Relaxed crystal structures

Nb5Si3 (I4/mcm), relaxed in r2SCAN:
{"group": "I4/mcm", "cell": {"a": 10.05, "c": 5.063}, "sites": [["Nb", "4b", 0, 0.5, 0.25], ["Nb", "16k", 0.0761, 0.219, 0], ["Si", "4a", 0, 0, 0.25], ["Si", "8h", 0.1645, 0.6645, 0]]}

Nb4CuSi (P4/mcc), relaxed in r2SCAN:
{"group": "P4/mcc", "cell": {"a": 6.21, "c": 5.029}, "sites": [["Nb", "8m", 0.1591, 0.3417, 0], ["Cu", "2a", 0, 0, 0.25], ["Si", "2c", 0.5, 0.5, 0.25]]}

Nb4CoSi (I422), relaxed in r2SCAN:
{"group": "I422", "cell": {"a": 6.17, "c": 5.015}, "sites": [["Nb", "8j", 0.3406, 0.8406, 0.25], ["Co", "2a", 0, 0, 0], ["Si", "2b", 0, 0, 0.5]]}
